Relaxed point defects in AsLiB5Be (Cmce)

Each is one defect in a periodic cell, named by the atoms that it adds and removes. Nearby atoms may have rearranged, and its site needn't be the most stable one. Unless it was free, the lattice is the bulk crystal's, which may come from another functional.

Ge in place of one As atom (As31B160Be32GeLi32, charge -1), relaxed in r2SCAN+rVV10:
256
Lattice="0 11.1494 8.7318 0 11.1494 -8.7318 -12.2607 0 8.7318" pbc="T T T"
B -0.995 11.602 -7.311
Li -0.001 13.037 -5.904
B -2.048 11.621 -5.791
As 0 9.231 -5.315
B -3.057 12.797 -4.815
B -4.503 10.305 -4.623
B -1.622 10.301 -4.62
B -4.502 12.005 -4.114
B -1.62 12.002 -4.111
B -3.065 9.508 -3.919
B -0.001 15.091 -3.9
As -3.063 7.493 -3.411
As 0 13.071 -3.419
Be 0 6.726 -2.959
Be -3.063 12.305 -2.969
Be 0 17.879 -2.96
B -1.011 5.099 -2.935
Li -6.129 9.321 -2.881
B -4.073 10.678 -2.943
B -2.056 10.677 -2.942
Li -3.056 14.901 -2.885
B -1.011 16.256 -2.93
Li -3.066 9.315 -1.484
Li -0.004 14.889 -1.486
Li -0.004 3.783 -1.399
B -2.066 5.107 -1.42
Be -3.073 6.733 -1.397
B -7.141 10.678 -1.422
B -5.122 10.678 -1.423
B -1.008 10.676 -1.422
Be -6.134 12.305 -1.399
Be 0 12.304 -1.403
B -4.074 16.25 -1.418
B -2.057 16.251 -1.416
As -3.066 13.068 -0.951
As -6.136 7.496 -0.949
As 0 7.492 -0.949
As -0.001 18.632 -0.948
B -3.067 3.943 -0.451
B 0 20.64 -0.45
B -6.132 9.511 -0.447
B 0 9.507 -0.449
B -3.065 15.081 -0.443
B -4.511 6.43 -0.252
B -1.634 6.424 -0.256
B -10.826 11.98 -0.252
B -7.576 12.005 -0.256
B -4.693 12.004 -0.255
B -1.441 12.002 -0.255
B -4.506 17.574 -0.25
B -1.626 17.573 -0.248
B -1.614 4.722 0.25
B -4.505 4.73 0.26
B -10.818 10.281 0.253
B -7.572 10.304 0.256
B -4.69 10.305 0.256
B -1.439 10.301 0.256
B -4.505 15.873 0.261
B -1.624 15.874 0.262
B 0.001 1.634 0.448
B -3.069 7.225 0.448
B -6.134 12.797 0.448
B 0.001 12.795 0.448
B -3.067 18.366 0.454
As -9.192 9.229 0.952
As -3.067 9.238 0.951
As -6.132 14.811 0.956
As 0.001 14.808 0.957
As -3.067 20.378 0.953
Be -3.051 4.43 1.395
B -8.184 6.049 1.428
B -4.075 6.054 1.426
B -2.055 6.053 1.419
Be -12.259 9.975 1.395
Be -6.131 10.003 1.4
B -11.263 11.603 1.42
B -7.145 11.63 1.423
B -5.123 11.63 1.424
B -1.007 11.626 1.424
Be -9.208 15.579 1.395
Be -3.065 15.571 1.405
B -4.075 17.198 1.429
B -2.056 17.199 1.43
Li -2.98 1.86 1.486
Li -6.117 7.405 1.484
Li -9.264 13.005 1.487
Li -3.061 12.984 1.486
Li -6.134 18.555 1.485
B -4.064 0.482 2.937
B -7.135 6.053 2.945
B -5.118 6.053 2.946
Li -9.196 7.409 2.886
Li -3.051 7.401 2.881
B -10.211 11.622 2.94
B -8.194 11.631 2.939
B -4.074 11.628 2.943
B -2.056 11.626 2.944
Li -6.143 12.985 2.881
Li -0.001 12.98 2.893
B -7.14 17.203 2.945
B -5.123 17.201 2.946
B -1.008 17.198 2.948
Li -3.067 18.558 2.886
Be -6.127 4.425 2.971
Be 0.001 4.399 2.981
B -1.005 6.047 2.951
Be -9.196 10 2.967
Be -3.065 10 2.967
Be -6.132 15.575 2.971
Be 0.001 15.571 2.975
Be -3.062 21.149 2.967
As -3.058 3.666 3.415
As -6.132 9.236 3.414
As 0.001 9.232 3.415
As -9.203 14.814 3.416
As -3.065 14.809 3.423
As -6.129 20.385 3.414
B -12.259 7.218 3.925
B -6.127 7.221 3.921
B -9.2 12.797 3.917
B -3.064 12.794 3.921
B -6.13 18.371 3.921
B -10.821 4.724 4.119
B -7.569 4.728 4.114
B -4.686 4.725 4.114
B -1.437 4.732 4.124
B -10.638 10.302 4.111
B -7.756 10.304 4.11
B -4.506 10.302 4.11
B -1.624 10.3 4.11
B -10.823 15.88 4.125
B -7.574 15.875 4.114
B -4.691 15.877 4.115
B -1.439 15.874 4.118
B -10.82 6.424 4.627
B -7.569 6.429 4.624
B -4.687 6.427 4.624
B -1.439 6.43 4.629
B -10.64 12.003 4.62
B -7.758 12.004 4.619
B -4.505 12.003 4.623
B -1.623 12 4.623
B -10.821 17.579 4.63
B -7.572 17.577 4.623
B -4.691 17.577 4.624
B -1.44 17.574 4.627
B -6.13 3.935 4.817
B -9.197 9.509 4.813
B -3.067 9.507 4.813
B -6.132 15.084 4.817
B -0.001 15.079 4.824
As -6.128 1.92 5.316
As -9.196 7.493 5.321
As -3.064 7.495 5.322
As -6.132 13.07 5.317
As 0 13.067 5.327
As -9.196 18.644 5.322
Be -9.197 1.153 5.77
B -11.25 5.098 5.797
B -7.135 5.105 5.792
B -5.121 5.102 5.793
Be -6.128 6.731 5.766
B -10.205 10.678 5.789
B -8.187 10.677 5.79
B -4.074 10.676 5.789
B -2.056 10.671 5.789
Be -9.198 12.305 5.763
Be -3.064 12.303 5.77
Li -9.201 14.901 5.847
B -11.25 16.255 5.802
B -7.14 16.252 5.792
B -5.126 16.254 5.793
Be -6.133 17.881 5.766
B -8.187 21.825 5.789
Li -9.201 3.746 5.867
Li -12.258 9.311 5.855
Li -6.128 9.321 5.851
Li -3.056 14.895 5.867
Li -9.202 9.315 7.248
Li -6.143 3.748 7.252
B -10.195 5.108 7.312
B -8.178 5.105 7.309
Be -9.189 6.733 7.335
Be -3.066 6.729 7.339
Li -3.065 9.324 7.251
B -11.252 10.677 7.309
B -7.138 10.678 7.309
B -5.12 10.678 7.309
B -1.01 10.663 7.307
Be -6.128 12.305 7.333
Be -0.001 12.294 7.342
Li -6.125 14.898 7.252
B -10.205 16.252 7.316
B -8.187 16.25 7.313
B -4.083 16.255 7.309
Be -9.196 17.879 7.339
Li -9.202 20.472 7.251
As -9.203 1.918 7.787
As -6.125 7.496 7.783
As -9.194 13.068 7.781
As -3.059 13.068 7.786
B -9.194 3.943 8.281
B -6.128 9.511 8.285
B -9.196 15.081 8.289
B -10.628 6.425 8.476
B -7.75 6.43 8.479
B -10.82 12.002 8.477
B -7.568 12.004 8.478
B -4.685 12.005 8.475
B -1.435 11.98 8.481
B -10.636 17.574 8.484
B -7.756 17.574 8.481
B -10.645 4.722 8.982
B -7.754 4.73 8.991
B -10.819 10.301 8.987
B -7.568 10.305 8.989
B -4.686 10.304 8.988
B -1.44 10.282 8.986
B -10.634 15.875 8.994
B -7.753 15.873 8.992
B -9.19 7.224 9.18
B -6.125 12.797 9.18
B -9.193 18.366 9.186
Ge -12.259 3.635 9.713
As -9.191 9.237 9.683
As -6.127 14.811 9.688
Be -12.259 9.995 10.131
Be -6.127 10.003 10.132
Be -9.193 15.571 10.137
B -10.204 6.053 10.152
B -8.184 6.054 10.158
Li -12.256 7.37 10.21
B -11.252 11.626 10.156
B -7.135 11.63 10.156
B -5.113 11.63 10.154
Li -9.19 12.984 10.218
B -10.203 17.199 10.162
Li -12.256 18.555 10.221
Li -9.212 7.401 11.613
Li -6.119 12.984 11.613
B -11.254 6.046 11.684
Be -9.193 10 11.698
B -10.203 11.627 11.675
B -8.184 11.627 11.676
B -11.251 17.198 11.681
As -9.194 14.809 12.154
B -12.259 7.22 12.657
B -9.194 12.794 12.653
B -10.635 10.301 12.841
B -7.754 10.301 12.843
B -10.637 12.001 13.354
B -7.754 12.002 13.355
B -9.195 9.507 13.545
B -10.204 10.672 14.52
Li -12.258 9.309 14.582
B -11.251 10.663 16.038

Ge in place of one As atom (As31B160Be32GeLi32, charge +1), relaxed in r2SCAN+rVV10:
256
Lattice="0 11.1494 8.7318 0 11.1494 -8.7318 -12.2607 0 8.7318" pbc="T T T"
B -0.999 11.602 -7.304
B -2.049 11.615 -5.783
Li -0.002 12.963 -5.836
As 0 9.228 -5.314
B -3.059 12.789 -4.812
B -4.505 10.298 -4.617
B -1.623 10.295 -4.614
B -4.504 11.999 -4.109
B -1.62 11.997 -4.106
B -3.066 9.506 -3.913
B 0 15.092 -3.88
As -3.068 7.495 -3.418
As 0 13.072 -3.405
Be -0.001 6.744 -2.974
Be -3.064 12.302 -2.964
B -0.992 5.112 -2.943
Li -6.121 9.313 -2.881
Li 0.001 9.341 -2.888
B -4.074 10.675 -2.939
B -2.056 10.675 -2.937
Li -3.057 14.892 -2.868
B -1.016 16.257 -2.918
Be -0.002 17.878 -2.948
Li -3.068 9.329 -1.48
Li -0.002 14.893 -1.472
Li -0.004 3.725 -1.439
B -2.059 5.122 -1.444
Be -3.068 6.749 -1.406
B -7.139 10.663 -1.421
B -5.125 10.673 -1.42
B -1.01 10.68 -1.419
Be -6.136 12.302 -1.396
Be -0.003 12.309 -1.393
B -4.078 16.247 -1.414
B -2.066 16.251 -1.409
As 0.001 7.52 -0.969
As -6.124 7.475 -0.938
As -3.071 13.066 -0.949
As -0.002 18.627 -0.935
B -3.023 3.92 -0.469
B -6.123 9.497 -0.439
B -0.001 9.514 -0.446
B -3.078 15.075 -0.437
B 0 20.633 -0.447
B -1.617 6.465 -0.264
B -10.827 11.968 -0.252
B -4.475 6.406 -0.236
B -7.575 11.993 -0.244
B -4.695 12 -0.249
B -1.442 12.003 -0.247
B -4.514 17.57 -0.242
B -1.632 17.571 -0.239
B -1.582 4.8 0.197
B -4.45 4.698 0.253
B -10.821 10.278 0.253
B -7.57 10.294 0.262
B -4.692 10.305 0.258
B -1.442 10.307 0.26
B -4.524 15.875 0.264
B -1.633 15.869 0.267
B -0.005 1.628 0.447
B -3.052 7.24 0.447
B -6.14 12.793 0.455
B -0.001 12.797 0.455
B -3.072 18.363 0.463
As -9.195 9.226 0.962
As -3.066 9.24 0.959
As -6.163 14.803 0.96
As 0 14.809 0.96
As -3.067 20.374 0.961
Ge -0.005 3.582 1.063
Be -2.964 4.39 1.41
B -8.177 6.046 1.434
B -4.02 6.046 1.438
B -2.021 6.083 1.429
Be -12.259 9.968 1.401
Be -6.128 9.993 1.408
Be -0.001 9.998 1.406
B -11.264 11.605 1.429
B -7.142 11.621 1.432
B -5.126 11.628 1.431
B -1.008 11.627 1.43
Be -9.292 15.544 1.414
Be -3.077 15.566 1.408
B -4.083 17.195 1.434
B -2.063 17.191 1.434
Li -3.046 1.801 1.487
Li -6.128 7.407 1.499
Li -9.215 12.957 1.489
Li -3.059 12.983 1.49
Li -6.127 18.559 1.499
B -4.072 0.472 2.946
B -7.13 6.044 2.945
Li -9.191 7.407 2.885
Li -3.043 7.423 2.908
B -10.211 11.616 2.948
B -8.189 11.622 2.948
B -4.075 11.625 2.948
B -2.056 11.624 2.948
Li -6.137 12.979 2.893
Li -0.003 12.983 2.89
B -5.129 17.193 2.946
B -1.009 17.198 2.946
Li -3.072 18.556 2.884
Be -6.119 4.418 2.972
B -5.098 6.037 2.952
B -0.989 6.052 2.961
Be -9.196 9.995 2.974
Be -3.066 9.998 2.974
Be -6.14 15.568 2.973
B -7.161 17.189 2.951
Be -3.063 21.143 2.973
As -3.053 3.655 3.431
As -6.13 9.231 3.421
As -0.001 9.234 3.42
As -9.207 14.807 3.432
As -3.067 14.806 3.421
As -6.133 20.381 3.419
B -12.259 7.22 3.915
B -6.118 7.212 3.922
B 0.001 7.226 3.94
B -9.201 12.789 3.921
B -3.065 12.792 3.924
B -6.141 18.364 3.921
B -10.818 4.725 4.119
B -7.566 4.721 4.112
B -4.682 4.716 4.12
B -1.439 4.732 4.141
B -10.639 10.296 4.117
B -7.756 10.298 4.117
B -4.507 10.298 4.117
B -1.625 10.298 4.115
B -10.82 15.883 4.142
B -7.577 15.868 4.12
B -4.694 15.87 4.113
B -1.44 15.875 4.117
B -10.819 6.431 4.621
B -7.565 6.423 4.62
B -4.682 6.419 4.632
B -1.442 6.431 4.64
B -10.642 11.998 4.627
B -7.757 12 4.624
B -4.507 11.999 4.627
B -1.624 11.997 4.625
B -10.82 17.581 4.642
B -7.578 17.57 4.631
B -4.694 17.572 4.62
B -1.441 17.581 4.619
B -6.129 3.927 4.821
B -9.197 9.507 4.819
B -3.068 9.503 4.818
B -6.133 15.077 4.821
B 0 15.08 4.819
As -6.129 1.914 5.321
As -9.191 7.495 5.314
As -3.067 7.493 5.334
As -6.131 13.064 5.322
As -0.001 13.064 5.325
As -9.194 18.642 5.333
Be -9.198 1.146 5.767
Li -9.204 3.725 5.839
B -11.27 5.112 5.791
B -7.143 5.096 5.791
B -5.118 5.095 5.798
Be -6.13 6.721 5.772
B -10.206 10.675 5.794
B -8.187 10.675 5.794
B -4.075 10.672 5.794
B -2.056 10.668 5.792
Be -9.199 12.303 5.769
Be -3.064 12.295 5.768
Li -3.051 14.872 5.839
B -7.141 16.245 5.797
B -5.119 16.247 5.792
B -11.245 16.258 5.815
Be -6.131 17.871 5.771
B -8.187 21.82 5.794
Li -6.134 9.319 5.854
Li -9.2 14.891 5.867
Li -6.126 3.734 7.249
Li -6.141 14.879 7.247
B -10.207 5.116 7.294
B -8.209 5.1 7.3
Be -9.194 6.746 7.327
Be -3.074 6.73 7.347
Li -9.197 9.33 7.253
Li -3.067 9.317 7.255
B -11.253 10.681 7.313
B -7.139 10.675 7.313
B -5.121 10.668 7.313
B -1.008 10.652 7.308
Be -6.126 12.299 7.337
Be 0 12.287 7.333
B -8.183 16.247 7.318
B -10.197 16.252 7.323
B -4.053 16.251 7.297
Be -9.189 17.88 7.346
Li -9.202 20.464 7.254
As -9.212 1.907 7.777
As -6.14 7.478 7.795
As -9.193 13.066 7.784
As -3.049 13.057 7.78
B -9.233 3.915 8.268
B -6.135 9.501 8.29
B -9.186 15.077 8.293
B -7.785 6.406 8.495
B -10.641 6.468 8.474
B -10.822 12.005 8.484
B -7.567 12.004 8.481
B -4.684 11.995 8.482
B -1.433 11.97 8.48
B -10.63 17.572 8.492
B -7.747 17.569 8.489
B -10.682 4.807 8.946
B -7.808 4.699 8.986
B -10.821 10.306 8.991
B -7.57 10.306 8.992
B -4.689 10.293 8.992
B -1.438 10.276 8.985
B -10.627 15.87 8.998
B -7.738 15.873 8.993
B -9.207 7.239 9.182
B -6.12 12.792 9.184
B -9.188 18.365 9.194
As -9.191 9.243 9.688
As -6.096 14.803 9.691
Be -6.129 9.996 10.137
Be -9.182 15.565 10.138
B -8.234 6.049 10.169
B -10.236 6.081 10.162
Li -12.255 7.424 10.227
B -11.252 11.628 10.162
B -7.134 11.627 10.161
B -5.116 11.621 10.16
Li -9.194 12.981 10.22
B -10.195 17.192 10.167
Li -12.257 18.551 10.221
Li -9.222 7.424 11.637
Li -6.125 12.977 11.621
B -11.269 6.053 11.695
Be -9.193 9.998 11.705
B -10.205 11.624 11.679
B -8.184 11.625 11.68
Be -12.259 15.57 11.704
B -11.25 17.199 11.679
Be -12.257 4.407 11.755
As -9.193 14.806 12.152
B -9.195 12.792 12.656
B -10.636 10.297 12.846
B -7.753 10.299 12.848
B -10.637 11.997 13.357
B -7.754 11.998 13.359
B -9.195 9.503 13.549
B -10.205 10.668 14.524
Li -12.258 9.296 14.586
B -11.253 10.654 16.04

Ge in place of one As atom (As31B160Be32GeLi32, atomic moments summing to 0.7 μB), relaxed in r2SCAN+rVV10:
256
Lattice="0 11.1494 8.7318 0 11.1494 -8.7318 -12.2607 0 8.7318" pbc="T T T"
B -0.998 11.602 -7.306
Li -0.001 12.99 -5.861
B -2.049 11.618 -5.786
As 0 9.23 -5.314
B -3.058 12.793 -4.812
B -4.505 10.301 -4.619
B -1.622 10.298 -4.616
B -4.504 12.002 -4.11
B -1.62 12 -4.107
B -3.066 9.508 -3.915
B 0 15.093 -3.888
As -3.067 7.494 -3.415
As 0.001 13.071 -3.408
Be 0 6.735 -2.967
Be -3.064 12.303 -2.965
Be -0.001 17.88 -2.952
B -1 5.105 -2.939
Li -6.125 9.318 -2.879
B -4.074 10.677 -2.94
B -2.056 10.676 -2.939
Li -3.056 14.895 -2.875
B -1.013 16.257 -2.923
Li -3.069 9.324 -1.481
Li -0.004 14.892 -1.477
Li -0.005 3.747 -1.426
B -2.063 5.118 -1.436
Be -3.073 6.742 -1.4
B -7.14 10.672 -1.42
B -5.123 10.676 -1.421
B -1.009 10.679 -1.419
Be -6.135 12.303 -1.397
Be -0.001 12.307 -1.396
B -4.077 16.247 -1.416
B -2.061 16.251 -1.411
As 0.001 7.51 -0.959
As -6.125 7.486 -0.941
As -3.069 13.067 -0.948
As -0.001 18.629 -0.942
B -3.041 3.929 -0.461
B -6.128 9.504 -0.443
B 0 9.513 -0.446
B -3.072 15.078 -0.439
B -0.001 20.637 -0.447
B -1.625 6.452 -0.262
B -10.826 11.975 -0.251
B -7.576 12 -0.251
B -4.694 12.003 -0.252
B -1.442 12.004 -0.25
B -4.495 6.417 -0.242
B -4.511 17.572 -0.246
B -1.63 17.572 -0.243
B -1.595 4.772 0.218
B -4.472 4.712 0.259
B -10.819 10.279 0.255
B -7.571 10.299 0.259
B -4.69 10.305 0.258
B -1.44 10.304 0.259
B -4.516 15.874 0.263
B -1.629 15.871 0.265
B -0.002 1.627 0.449
B -3.061 7.232 0.448
B -6.137 12.795 0.451
B 0 12.797 0.452
B -3.071 18.365 0.458
Ge -0.001 3.604 1.03
As -9.191 9.229 0.957
As -3.068 9.241 0.957
As -6.149 14.809 0.957
As 0.001 14.809 0.958
As -3.069 20.377 0.957
Be -3.001 4.409 1.404
B -8.179 6.048 1.431
B -4.043 6.048 1.433
B -2.032 6.07 1.424
Be -12.259 9.973 1.399
Be -6.129 9.999 1.403
Be 0.001 9.998 1.403
B -11.261 11.602 1.425
B -7.143 11.625 1.427
B -5.124 11.629 1.427
B -1.008 11.627 1.428
Be -9.256 15.559 1.406
Be -3.072 15.569 1.407
B -4.08 17.197 1.431
B -2.061 17.196 1.432
Li -3.02 1.823 1.487
Li -6.12 7.408 1.493
Li -9.229 12.974 1.488
Li -3.06 12.983 1.488
Li -6.13 18.558 1.493
B -4.069 0.477 2.944
B -7.133 6.049 2.946
B -5.107 6.046 2.949
Li -9.193 7.408 2.884
Li -3.047 7.413 2.896
B -10.21 11.62 2.945
B -8.19 11.625 2.944
B -4.075 11.627 2.946
B -2.056 11.626 2.947
Li -6.139 12.981 2.886
Li -0.002 12.982 2.891
B -7.151 17.197 2.948
B -5.126 17.198 2.946
B -1.009 17.198 2.947
Li -3.07 18.558 2.884
Be -6.122 4.423 2.97
B -0.994 6.051 2.956
Be -9.196 9.997 2.971
Be -3.066 10 2.97
Be -6.136 15.572 2.971
Be 0.001 15.571 2.973
Be -3.063 21.146 2.971
As -3.054 3.659 3.426
As -6.13 9.233 3.418
As 0 9.235 3.419
As -9.206 14.81 3.429
As -3.066 14.809 3.42
As -6.13 20.383 3.418
B -12.259 7.218 3.92
B -6.123 7.217 3.922
B -9.199 12.793 3.919
B -3.064 12.793 3.924
B -6.135 18.368 3.922
B -10.82 4.724 4.118
B -7.567 4.725 4.112
B -4.684 4.722 4.117
B -1.439 4.733 4.134
B -10.638 10.299 4.115
B -7.755 10.3 4.114
B -4.506 10.3 4.113
B -1.625 10.299 4.113
B -10.82 15.883 4.136
B -7.575 15.873 4.117
B -4.693 15.874 4.113
B -1.44 15.874 4.117
B -10.819 6.426 4.624
B -7.568 6.425 4.622
B -4.685 6.423 4.629
B -1.439 6.432 4.635
B -10.639 12.001 4.624
B -7.756 12.001 4.622
B -4.506 12 4.625
B -1.624 11.999 4.626
B -10.82 17.581 4.637
B -7.574 17.574 4.628
B -4.692 17.574 4.623
B -1.44 17.576 4.623
B -6.129 3.931 4.818
B -9.196 9.508 4.817
B -3.067 9.505 4.815
B -6.133 15.081 4.818
B -0.001 15.079 4.821
As -6.129 1.917 5.321
As -9.193 7.494 5.317
As -3.065 7.494 5.328
As -6.131 13.067 5.321
As 0 13.066 5.326
As -9.193 18.644 5.328
Be -9.197 1.149 5.769
B -11.261 5.104 5.794
B -7.14 5.1 5.791
B -5.12 5.098 5.795
Be -6.13 6.725 5.771
Li -12.258 9.329 5.85
B -10.205 10.677 5.793
B -8.186 10.676 5.793
B -4.075 10.673 5.791
B -2.056 10.669 5.791
Be -9.197 12.304 5.767
Be -3.064 12.298 5.769
B -7.14 16.249 5.795
B -5.121 16.249 5.792
B -11.247 16.257 5.811
Be -6.131 17.876 5.77
B -8.187 21.822 5.793
Li -9.201 3.735 5.851
Li -6.13 9.319 5.853
Li -9.199 14.895 5.859
Li -3.055 14.883 5.851
Li -6.133 14.888 7.249
Li -6.135 3.739 7.25
B -10.201 5.117 7.3
B -8.196 5.104 7.307
Be -9.189 6.742 7.332
Be -3.07 6.728 7.343
Li -9.199 9.325 7.252
Li -3.067 9.32 7.254
B -11.251 10.679 7.312
B -7.138 10.676 7.312
B -5.12 10.673 7.312
B -1.009 10.659 7.309
Be -6.127 12.302 7.336
Be -0.001 12.29 7.338
B -8.184 16.248 7.316
B -10.2 16.251 7.321
B -4.066 16.253 7.306
Be -9.191 17.878 7.343
Li -9.202 20.468 7.253
As -9.209 1.907 7.786
As -6.135 7.486 7.792
As -9.193 13.067 7.785
As -3.053 13.056 7.781
B -9.218 3.928 8.273
B -6.132 9.505 8.289
B -9.189 15.079 8.292
B -7.766 6.417 8.49
B -10.636 6.454 8.473
B -10.821 12.004 8.481
B -7.567 12.004 8.48
B -4.685 12.001 8.48
B -1.435 11.976 8.481
B -10.632 17.572 8.488
B -7.749 17.572 8.485
B -7.785 4.711 8.991
B -10.665 4.777 8.958
B -10.818 10.304 8.991
B -7.568 10.305 8.991
B -4.687 10.298 8.991
B -1.44 10.279 8.988
B -10.629 15.872 8.997
B -7.744 15.873 8.993
B -9.198 7.232 9.182
B -6.123 12.795 9.183
B -9.188 18.365 9.189
As -9.19 9.242 9.689
As -6.109 14.81 9.688
Be -6.128 10 10.135
Be -9.186 15.569 10.138
B -8.214 6.049 10.165
B -10.224 6.07 10.158
Li -12.255 7.405 10.22
B -11.252 11.628 10.16
B -7.135 11.629 10.159
B -5.115 11.626 10.158
Li -9.191 12.983 10.22
B -10.197 17.196 10.165
Li -12.256 18.552 10.221
Li -9.216 7.414 11.628
Li -6.123 12.981 11.618
Be -12.258 4.405 11.739
B -11.263 6.052 11.691
Be -9.193 10 11.702
B -10.204 11.627 11.678
B -8.184 11.627 11.679
B -11.25 17.198 11.68
As -9.195 14.808 12.152
B -12.259 7.226 12.666
B -9.194 12.794 12.656
B -10.636 10.3 12.844
B -7.753 10.3 12.846
B -10.637 12 13.357
B -7.754 12 13.358
B -9.195 9.505 13.548
B -10.205 10.67 14.523
Li -12.258 9.304 14.585
B -11.253 10.659 16.04
